Relaxed structures from a DFT study of these cases:
- H2 adsorbed on amorphous Al2O3 with 7.2 OH per nm², carrying the product of Mo(cht)(CO)3 → Mo(cht)(CO)2* + CO
- the reaction Mo(cht)(CO)2* + H2 → Mo(cht)(CO)2(H2) (which leaves the surface) on amorphous Al2O3 with 7.2 OH per nm², carrying the product of Mo(cht)(CO)3 → Mo(cht)(CO)2* + CO
- the reaction Mo(cht)(CO)2* + H2 → MoH(CO)2(cht·H)* on amorphous Al2O3 with 7.2 OH per nm², carrying the product of Mo(cht)(CO)3 → Mo(cht)(CO)2* + CO
- the reaction Mo(cht)(CO)2* + H2 → Mo(cht)(CO)(H2)* + CO on amorphous Al2O3 with 7.2 OH per nm², carrying the product of Mo(cht)(CO)3 → Mo(cht)(CO)2* + CO

They can include metastable forms and reference structures, such as a clean host or a free molecule. Learned potentials proposed many of the starting structures, and made any amorphous part.

A slab (Al36C9H22MoO63), relaxed in r2SCAN+rVV10 with the first 52 atoms held:
131
Lattice="10.3634 0 0 -0.0736 10.699 0 0 0 32.5" pbc="T T F"
H 0.559 4.656 6
H 9.607 0.713 6.198
H 5.632 10.403 6.731
O 0.467 5.129 6.828
O 9.748 10.666 6.761
H 9.216 6.821 7.071
O 5.081 10.394 7.52
H 5.85 3.325 7.611
H 1.074 0.032 7.696
O 8.667 6.339 7.703
O 9.895 2.857 7.856
O 7.309 9.059 7.923
O 7.394 1.112 8.008
O 5.21 2.731 8.013
O 2.407 3.369 8.13
Al 9.449 4.684 8.081
Al 1.776 5.05 8.104
O 2.843 6.349 8.106
Al 8.641 10.293 8.097
O 1.708 0.529 8.281
Al 1.059 2.227 8.485
Al 5.694 1.061 8.626
O 7.882 4.029 8.639
O 9.609 8.793 8.656
Al 8.473 2.212 8.85
Al 5.698 9.097 8.78
Al 8.071 7.672 8.858
O 3.776 9.044 9.201
Al 3.864 3.176 9.336
O 0.419 4.942 9.326
O 9.387 0.712 9.424
Al 3.141 7.388 9.432
O 4.031 1.361 9.509
O 6.329 7.542 9.528
Al 2.936 10.63 9.5
O 5.972 10.427 9.972
Al 6.879 4.149 10.114
O 0.801 2.328 10.245
O 5.134 4.168 10.174
Al 10.305 8.272 10.16
O 1.593 7.613 10.329
O 9.011 7.104 10.36
O 7.605 2.534 10.503
O 2.728 4.054 10.619
Al 0.226 0.58 10.739
O 4.096 6.629 10.674
Al 0.954 4.024 10.782
O 1.936 10.629 10.955
O 7.274 5.504 11.122
Al 5.875 6.843 11.183
O 9.971 9.604 11.252
Al 4.009 4.947 11.604
Al 5.897 10.109 11.643
Al 8.882 5.946 11.717
O 10.049 4.549 11.95
Al 8.017 1.81 12.081
Al 1.992 7.266 12.08
O 9.748 1.327 12.208
O 6.381 8.44 12.21
O 4.398 10.535 12.498
O 6.896 0.544 12.579
O 2.476 5.645 12.567
O 5.232 5.979 12.622
O 0.269 7.429 12.655
Al 2.566 10.389 12.681
O 4.511 3.568 12.765
Al 10.101 9.128 12.899
O 2.747 8.529 13.056
O 7.647 3.105 13.185
O 2.316 1.431 13.323
O 8.613 5.954 13.524
O 0.895 10.227 13.522
Al 0.422 1.208 13.685
Al 3.507 2.586 13.834
Al 6.022 3.346 13.768
Al 9.635 4.39 13.798
Al 7.071 8.476 13.899
Al 5.37 0.231 14.038
O 8.821 8.664 13.981
O 0.287 2.914 14.344
Al 2.273 5.349 14.308
Al 5.152 6.136 14.33
Al 9.955 7.027 14.432
O 5.086 1.91 14.491
O 0.555 5.502 14.532
H 1.241 3.265 14.631
O 2.609 3.721 14.812
O 6.641 9.991 14.799
O 9.447 0.903 14.927
O 6.028 4.698 14.903
O 3.499 6.556 14.881
O 6.487 7.145 14.873
Al 2.857 8.324 14.928
O 3.915 9.972 14.903
O 0.994 8.044 15.147
O 8.655 4.122 15.321
Al 7.595 5.614 15.366
Al 8.097 10.607 15.641
Al 9.167 2.504 15.783
O 8.938 6.787 15.932
H 3.938 10.018 15.876
H 0.801 8.433 16.009
O 7.707 1.522 16.415
H 8.674 7.625 16.364
O 3.004 8.622 16.689
O 8.591 9.404 16.796
H 7.062 1.756 17.085
H 0.782 2.734 17.076
O 10.203 2.632 17.231
O 7.194 5.331 17.305
H 3.059 7.881 17.291
H 0.665 6.431 17.543
H 8.756 9.665 17.703
H 2.183 4.675 17.913
C 8.075 4.767 17.906
C 0.586 5.924 18.5
C 1.444 4.841 18.694
Mo 9.532 4.014 18.811
H 9.146 6.953 18.935
C 9.831 6.206 19.322
C 8.127 2.766 19.358
O 7.243 2.063 19.634
H 2.162 3.048 19.597
C 1.433 3.84 19.727
C 0.538 3.68 20.79
C 9.825 5.993 20.821
C 9.795 4.502 21.076
H 8.913 6.43 21.223
H 0.613 2.733 21.316
H 0.312 6.482 21.316
H 9.111 4.142 21.834

A slab (Al36C8H24MoO62), relaxed in r2SCAN+rVV10 with the first 52 atoms held:
131
Lattice="10.3634 0 0 -0.0736 10.699 0 0 0 32.5" pbc="T T F"
H 0.559 4.656 6
H 9.607 0.713 6.198
H 5.632 10.403 6.731
O 0.467 5.129 6.828
O 9.748 10.666 6.761
H 9.216 6.821 7.071
O 5.081 10.394 7.52
H 5.85 3.325 7.611
H 1.074 0.032 7.696
O 8.667 6.339 7.703
O 9.895 2.857 7.856
O 7.309 9.059 7.923
O 7.394 1.112 8.008
O 5.21 2.731 8.013
O 2.407 3.369 8.13
Al 9.449 4.684 8.081
Al 1.776 5.05 8.104
O 2.843 6.349 8.106
Al 8.641 10.293 8.097
O 1.708 0.529 8.281
Al 1.059 2.227 8.485
Al 5.694 1.061 8.626
O 7.882 4.029 8.639
O 9.609 8.793 8.656
Al 8.473 2.212 8.85
Al 5.698 9.097 8.78
Al 8.071 7.672 8.858
O 3.776 9.044 9.201
Al 3.864 3.176 9.336
O 0.419 4.942 9.326
O 9.387 0.712 9.424
Al 3.141 7.388 9.432
O 4.031 1.361 9.509
O 6.329 7.542 9.528
Al 2.936 10.63 9.5
O 5.972 10.427 9.972
Al 6.879 4.149 10.114
O 0.801 2.328 10.245
O 5.134 4.168 10.174
Al 10.305 8.272 10.16
O 1.593 7.613 10.329
O 9.011 7.104 10.36
O 7.605 2.534 10.503
O 2.728 4.054 10.619
Al 0.226 0.58 10.739
O 4.096 6.629 10.674
Al 0.954 4.024 10.782
O 1.936 10.629 10.955
O 7.274 5.504 11.122
Al 5.875 6.843 11.183
O 9.971 9.604 11.252
Al 4.009 4.947 11.604
Al 5.9 10.11 11.643
Al 8.883 5.945 11.714
O 10.047 4.546 11.946
Al 8.022 1.812 12.08
Al 1.993 7.267 12.08
O 9.75 1.323 12.218
O 6.378 8.438 12.21
O 4.398 10.539 12.495
O 6.896 0.551 12.577
O 2.477 5.645 12.565
O 5.233 5.973 12.624
O 0.273 7.435 12.656
Al 2.566 10.389 12.681
O 4.515 3.559 12.761
Al 10.1 9.13 12.899
O 2.752 8.53 13.053
O 7.657 3.107 13.188
O 2.32 1.43 13.333
O 8.615 5.963 13.513
O 0.899 10.225 13.52
Al 0.429 1.206 13.697
Al 3.509 2.589 13.84
Al 6.027 3.354 13.759
Al 9.62 4.396 13.796
Al 7.069 8.465 13.9
Al 5.364 0.23 14.034
O 8.817 8.67 13.979
O 0.276 2.917 14.348
Al 2.269 5.349 14.306
Al 5.149 6.131 14.333
Al 9.95 7.024 14.427
O 5.097 1.912 14.502
O 0.55 5.5 14.524
H 1.221 3.269 14.644
O 2.612 3.726 14.81
O 6.633 9.986 14.788
O 6.022 4.691 14.91
O 3.496 6.557 14.878
O 6.481 7.14 14.882
Al 2.855 8.323 14.924
O 3.911 9.975 14.902
O 9.481 0.892 14.966
O 0.996 8.036 15.144
O 8.65 4.134 15.328
Al 7.581 5.61 15.415
Al 8.083 10.617 15.623
Al 9.16 2.514 15.778
O 8.93 6.799 15.927
H 3.933 10.013 15.875
H 0.829 8.368 16.036
O 7.654 1.548 16.351
H 8.66 7.635 16.356
H 6.796 1.887 16.613
O 2.995 8.622 16.687
O 8.543 9.429 16.807
H 0.691 2.456 17.244
H 1.324 5.86 17.2
O 10.112 2.638 17.272
O 7.19 5.328 17.318
H 3.063 7.877 17.284
H 8.782 9.71 17.69
H 2.323 3.861 17.954
C 8.104 4.853 17.97
C 1.063 5.542 18.202
H 10.066 7.156 18.275
C 1.715 4.37 18.702
Mo 9.66 4.22 18.759
C 0.093 6.338 18.871
H 8.349 2.967 19.121
H 8.93 2.819 19.731
C 1.52 3.711 19.889
H 1.997 2.741 19.984
C 9.764 6.083 20.075
H 8.893 6.708 20.239
C 9.887 4.919 20.865
C 0.868 4.262 21.135
H 1.542 4.972 21.635
H 9.147 4.817 21.652
H 0.716 3.435 21.83

A slab (Al36C9H24MoO63), relaxed in r2SCAN+rVV10 with the first 52 atoms held:
133
Lattice="10.3634 0 0 -0.0736 10.699 0 0 0 32.5" pbc="T T F"
H 0.559 4.656 6
H 9.607 0.713 6.198
H 5.632 10.403 6.731
O 0.467 5.129 6.828
O 9.748 10.666 6.761
H 9.216 6.821 7.071
O 5.081 10.394 7.52
H 5.85 3.325 7.611
H 1.074 0.032 7.696
O 8.667 6.339 7.703
O 9.895 2.857 7.856
O 7.309 9.059 7.923
O 7.394 1.112 8.008
O 5.21 2.731 8.013
O 2.407 3.369 8.13
Al 9.449 4.684 8.081
Al 1.776 5.05 8.104
O 2.843 6.349 8.106
Al 8.641 10.293 8.097
O 1.708 0.529 8.281
Al 1.059 2.227 8.485
Al 5.694 1.061 8.626
O 7.882 4.029 8.639
O 9.609 8.793 8.656
Al 8.473 2.212 8.85
Al 5.698 9.097 8.78
Al 8.071 7.672 8.858
O 3.776 9.044 9.201
Al 3.864 3.176 9.336
O 0.419 4.942 9.326
O 9.387 0.712 9.424
Al 3.141 7.388 9.432
O 4.031 1.361 9.509
O 6.329 7.542 9.528
Al 2.936 10.63 9.5
O 5.972 10.427 9.972
Al 6.879 4.149 10.114
O 0.801 2.328 10.245
O 5.134 4.168 10.174
Al 10.305 8.272 10.16
O 1.593 7.613 10.329
O 9.011 7.104 10.36
O 7.605 2.534 10.503
O 2.728 4.054 10.619
Al 0.226 0.58 10.739
O 4.096 6.629 10.674
Al 0.954 4.024 10.782
O 1.936 10.629 10.955
O 7.274 5.504 11.122
Al 5.875 6.843 11.183
O 9.971 9.604 11.252
Al 4.009 4.947 11.604
Al 5.905 10.111 11.644
Al 8.88 5.945 11.714
O 10.047 4.552 11.946
Al 8.025 1.812 12.079
Al 1.991 7.269 12.083
O 9.753 1.322 12.216
O 6.385 8.436 12.204
O 4.4 10.532 12.496
O 6.905 0.548 12.574
O 2.474 5.646 12.563
O 5.234 5.975 12.622
O 0.272 7.445 12.668
Al 2.567 10.386 12.681
O 4.519 3.561 12.761
Al 10.095 9.14 12.901
O 2.756 8.526 13.058
O 7.662 3.102 13.195
O 2.322 1.43 13.322
O 8.617 5.97 13.518
O 0.902 10.225 13.519
Al 0.439 1.209 13.691
Al 3.507 2.59 13.837
Al 6.029 3.343 13.764
Al 9.63 4.4 13.798
Al 7.066 8.463 13.895
Al 5.351 0.227 14.039
O 8.814 8.699 13.997
O 0.273 2.918 14.332
Al 2.273 5.344 14.304
Al 5.152 6.123 14.331
Al 9.966 7.03 14.436
O 5.09 1.909 14.497
O 0.556 5.504 14.525
H 1.208 3.262 14.657
O 2.615 3.725 14.805
O 6.613 9.975 14.779
O 6.034 4.689 14.906
O 3.502 6.549 14.875
O 6.484 7.138 14.877
Al 2.865 8.316 14.928
O 3.889 9.984 14.907
O 9.488 0.882 14.958
O 1.008 8.044 15.162
O 8.66 4.139 15.334
Al 7.591 5.618 15.391
Al 8.087 10.592 15.591
Al 9.147 2.504 15.76
O 8.938 6.805 15.927
H 3.922 10.019 15.88
H 0.846 8.348 16.064
O 7.642 1.524 16.303
H 8.667 7.646 16.349
H 0.98 0.135 16.67
H 6.835 1.834 16.717
O 3.044 8.576 16.697
O 8.566 9.429 16.8
H 1.526 10.627 17.035
O 10.118 2.691 17.224
O 7.188 5.353 17.314
H 1.532 5.771 17.303
H 3.207 7.818 17.258
H 0.293 1.97 17.557
H 8.332 9.588 17.715
H 2.264 3.66 18.017
C 8.105 4.885 17.953
C 1.201 5.465 18.289
H -0.05 7.163 18.306
C 1.707 4.215 18.768
Mo 9.626 4.201 18.78
C 0.244 6.302 18.898
C 8.348 2.961 19.635
C 1.435 3.562 19.944
H 1.829 2.558 20.047
C 9.838 6.077 20.069
O 7.561 2.306 20.175
H 9.01 6.761 20.217
C 9.899 4.93 20.883
C 0.831 4.189 21.177
H 9.134 4.862 21.648
H 1.553 4.865 21.655
H 0.618 3.397 21.896

A slab (Al36C9H24MoO63), relaxed in r2SCAN+rVV10 with the first 52 atoms held:
133
Lattice="10.3634 0 0 -0.0736 10.699 0 0 0 32.5" pbc="T T F"
H 0.559 4.656 6
H 9.607 0.713 6.198
H 5.632 10.403 6.731
O 0.467 5.129 6.828
O 9.748 10.666 6.761
H 9.216 6.821 7.071
O 5.081 10.394 7.52
H 5.85 3.325 7.611
H 1.074 0.032 7.696
O 8.667 6.339 7.703
O 9.895 2.857 7.856
O 7.309 9.059 7.923
O 7.394 1.112 8.008
O 5.21 2.731 8.013
O 2.407 3.369 8.13
Al 9.449 4.684 8.081
Al 1.776 5.05 8.104
O 2.843 6.349 8.106
Al 8.641 10.293 8.097
O 1.708 0.529 8.281
Al 1.059 2.227 8.485
Al 5.694 1.061 8.626
O 7.882 4.029 8.639
O 9.609 8.793 8.656
Al 8.473 2.212 8.85
Al 5.698 9.097 8.78
Al 8.071 7.672 8.858
O 3.776 9.044 9.201
Al 3.864 3.176 9.336
O 0.419 4.942 9.326
O 9.387 0.712 9.424
Al 3.141 7.388 9.432
O 4.031 1.361 9.509
O 6.329 7.542 9.528
Al 2.936 10.63 9.5
O 5.972 10.427 9.972
Al 6.879 4.149 10.114
O 0.801 2.328 10.245
O 5.134 4.168 10.174
Al 10.305 8.272 10.16
O 1.593 7.613 10.329
O 9.011 7.104 10.36
O 7.605 2.534 10.503
O 2.728 4.054 10.619
Al 0.226 0.58 10.739
O 4.096 6.629 10.674
Al 0.954 4.024 10.782
O 1.936 10.629 10.955
O 7.274 5.504 11.122
Al 5.875 6.843 11.183
O 9.971 9.604 11.252
Al 4.009 4.947 11.604
Al 5.904 10.111 11.644
Al 8.88 5.945 11.715
O 10.047 4.552 11.947
Al 8.025 1.812 12.08
Al 1.991 7.269 12.082
O 9.753 1.321 12.217
O 6.385 8.436 12.205
O 4.4 10.532 12.495
O 6.904 0.548 12.574
O 2.474 5.646 12.562
O 5.234 5.975 12.622
O 0.272 7.445 12.668
Al 2.567 10.386 12.682
O 4.519 3.561 12.761
Al 10.094 9.14 12.901
O 2.756 8.526 13.057
O 7.662 3.102 13.195
O 2.322 1.429 13.324
O 8.617 5.969 13.52
O 0.901 10.224 13.52
Al 0.438 1.208 13.693
Al 3.507 2.59 13.836
Al 6.028 3.344 13.764
Al 9.632 4.4 13.798
Al 7.067 8.465 13.894
Al 5.35 0.228 14.038
O 8.815 8.697 13.996
O 0.274 2.917 14.334
Al 2.273 5.344 14.304
Al 5.154 6.123 14.33
Al 9.968 7.031 14.437
O 5.089 1.91 14.497
O 0.557 5.505 14.526
H 1.211 3.262 14.657
O 2.614 3.725 14.804
O 6.612 9.977 14.78
O 6.035 4.69 14.905
O 3.503 6.548 14.874
O 6.485 7.139 14.876
Al 2.867 8.315 14.927
O 3.887 9.986 14.906
O 9.484 0.883 14.96
O 1.011 8.043 15.164
O 8.661 4.14 15.334
Al 7.593 5.619 15.385
Al 8.083 10.597 15.595
Al 9.148 2.506 15.761
O 8.939 6.806 15.927
H 3.922 10.019 15.879
H 0.852 8.339 16.069
O 7.64 1.528 16.306
H 8.667 7.647 16.348
H 6.84 1.838 16.732
O 3.054 8.57 16.696
H 0.859 0.025 16.82
O 8.563 9.433 16.803
H 1.463 10.577 17.099
O 10.118 2.692 17.228
O 7.187 5.357 17.312
H 1.556 5.757 17.337
H 3.244 7.814 17.251
H 0.304 1.977 17.553
H 8.313 9.582 17.716
C 8.104 4.887 17.95
H 2.267 3.642 18.061
C 1.209 5.453 18.318
H -0.033 7.158 18.319
C 1.703 4.201 18.804
Mo 9.618 4.198 18.784
C 0.248 6.295 18.914
C 8.326 2.964 19.623
C 1.413 3.55 19.976
H 1.799 2.543 20.085
C 9.826 6.073 20.074
O 7.528 2.314 20.153
H 8.996 6.758 20.208
C 9.871 4.925 20.888
C 0.795 4.179 21.201
H 9.094 4.859 21.641
H 1.514 4.852 21.688
H 0.569 3.389 21.917

A slab (Al36H14O61), relaxed in r2SCAN+rVV10 with the first 52 atoms held:
111
Lattice="10.3634 0 0 -0.0736 10.699 0 0 0 32.5" pbc="T T F"
H 0.559 4.656 6
H 9.607 0.713 6.198
H 5.632 10.403 6.731
O 0.467 5.129 6.828
O 9.748 10.666 6.761
H 9.216 6.821 7.071
O 5.081 10.394 7.52
H 5.85 3.325 7.611
H 1.074 0.032 7.696
O 8.667 6.339 7.703
O 9.895 2.857 7.856
O 7.309 9.059 7.923
O 7.394 1.112 8.008
O 5.21 2.731 8.013
O 2.407 3.369 8.13
Al 9.449 4.684 8.081
Al 1.776 5.05 8.104
O 2.843 6.349 8.106
Al 8.641 10.293 8.097
O 1.708 0.529 8.281
Al 1.059 2.227 8.485
Al 5.694 1.061 8.626
O 7.882 4.029 8.639
O 9.609 8.793 8.656
Al 8.473 2.212 8.85
Al 5.698 9.097 8.78
Al 8.071 7.672 8.858
O 3.776 9.044 9.201
Al 3.864 3.176 9.336
O 0.419 4.942 9.326
O 9.387 0.712 9.424
Al 3.141 7.388 9.432
O 4.031 1.361 9.509
O 6.329 7.542 9.528
Al 2.936 10.63 9.5
O 5.972 10.427 9.972
Al 6.879 4.149 10.114
O 0.801 2.328 10.245
O 5.134 4.168 10.174
Al 10.305 8.272 10.16
O 1.593 7.613 10.329
O 9.011 7.104 10.36
O 7.605 2.534 10.503
O 2.728 4.054 10.619
Al 0.226 0.58 10.739
O 4.096 6.629 10.674
Al 0.954 4.024 10.782
O 1.936 10.629 10.955
O 7.274 5.504 11.122
Al 5.875 6.843 11.183
O 9.971 9.604 11.252
Al 4.009 4.947 11.604
Al 5.89 10.121 11.641
Al 8.892 5.934 11.701
O 10.054 4.547 11.951
Al 8.016 1.819 12.086
Al 1.986 7.265 12.084
O 9.744 1.326 12.215
O 6.376 8.449 12.192
O 4.39 10.533 12.496
O 6.889 0.556 12.574
O 2.478 5.649 12.571
O 5.235 5.972 12.622
O 0.263 7.423 12.662
Al 2.555 10.393 12.686
O 4.518 3.565 12.764
Al 10.094 9.124 12.898
O 2.734 8.532 13.063
O 7.635 3.125 13.177
O 2.314 1.424 13.324
O 8.61 5.928 13.511
O 0.882 10.224 13.53
Al 0.407 1.206 13.709
Al 3.496 2.589 13.829
Al 6.015 3.337 13.778
Al 9.674 4.361 13.809
Al 7.063 8.504 13.874
Al 5.346 0.236 14.037
O 8.815 8.629 13.971
O 0.305 2.916 14.333
Al 2.266 5.354 14.318
Al 5.128 6.141 14.327
O 5.076 1.913 14.499
O 0.547 5.513 14.526
Al 9.958 7.037 14.462
H 1.245 3.254 14.663
O 2.627 3.736 14.793
O 6.488 7.145 14.808
O 6.621 9.995 14.779
O 6.046 4.714 14.918
O 3.491 6.57 14.882
Al 2.844 8.335 14.934
O 3.888 9.989 14.902
O 9.435 0.912 14.952
Al 7.643 5.624 15.096
O 0.98 8.044 15.174
O 8.655 4.131 15.342
Al 8.051 10.649 15.644
Al 9.191 2.519 15.869
O 8.853 6.739 15.939
H 3.895 10.059 15.874
H 0.819 8.379 16.065
O 7.616 1.558 16.346
H 8.568 7.583 16.344
O 3.006 8.631 16.69
O 8.497 9.406 16.776
H 6.896 1.819 16.918
O 10.163 2.637 17.273
H 2.994 7.891 17.296
H 0.326 1.912 17.603
H 8.704 9.619 17.686

A molecule (C9H10MoO2), relaxed in r2SCAN+rVV10:
22
C9H10MoO2
Mo -0.853 0.353 0.115
C 1.69 -0.864 0.885
C 0.492 -1.715 0.549
C -0.117 -1.768 -0.684
C -0.045 -0.821 -1.761
C 0.544 0.455 -1.742
C 1.151 1.13 -0.642
C 1.376 0.593 0.631
H 1.918 -0.99 1.943
H 2.578 -1.188 0.327
H 0.195 -2.469 1.268
H -0.831 -2.57 -0.841
H -0.574 -1.087 -2.667
H 0.397 1.049 -2.637
H 1.301 2.195 -0.779
H 1.703 1.3 1.384
C -1.652 2.097 -0.246
O -2.146 3.12 -0.473
C -1.03 0.749 2.043
O -1.029 0.99 3.172
H -2.671 0.109 0.184
H -2.396 -0.67 -0.031
